Relaxed surfaces of TbMnSi (P4/nmm)

Miller indices refer to the conventional cell with roughly a = 4.1 Å, c = 7.2 Å. A slab's termination, or an adsorbate's site, needn't be the most stable one. Unless it was free, the lattice is the bulk crystal's, which may come from another functional.

A (001) slab (4 Mn, 4 Si and 4 Tb atoms), relaxed in r2SCAN:
12
Lattice="4.0274 0 0 0 4.0274 0 0 0 27.5183" pbc="T T F"
Tb 0 2.014 7.867
Si 2.014 0 8.661
Mn 0 0 10.187
Mn 2.014 2.014 10.187
Si 0 2.014 11.744
Tb 2.014 0 12.634
Tb 0 2.014 14.884
Si 2.014 0 15.775
Mn 0 0 17.332
Mn 2.014 2.014 17.332
Si 0 2.014 18.857
Tb 2.014 0 19.651

A (103) slab (10 Mn, 10 Si and 10 Tb atoms), relaxed in r2SCAN:
30
Lattice="4.0274 0 0 0 14.0495 0 0 0 27.3379" pbc="T T F"
Si 0 0.976 7.894
Tb 2.014 12.964 8.094
Mn 2.014 1.664 9.113
Si 0 11.674 9.888
Mn 0 0.101 10.208
Tb 2.014 9.56 10.152
Tb 0 3.081 11.019
Mn 2.014 12.468 11.212
Si 2.014 0.97 11.525
Si 0 8.289 11.86
Tb 2.014 6.115 12.022
Mn 0 10.775 12.238
Mn 2.014 9.064 13.169
Tb 0 13.733 13.309
Si 2.014 11.565 13.626
Si 0 4.808 13.711
Tb 2.014 2.64 14.027
Mn 0 7.309 14.169
Mn 2.014 5.598 15.1
Tb 0 10.259 15.316
Si 2.014 8.084 15.478
Si 0 1.354 15.812
Mn 0 3.905 16.125
Tb 2.014 13.292 16.317
Mn 2.014 2.222 17.128
Tb 0 6.813 17.186
Si 2.014 4.699 17.449
Mn 0 0.659 18.223
Tb 0 3.407 19.243
Si 2.014 1.346 19.442
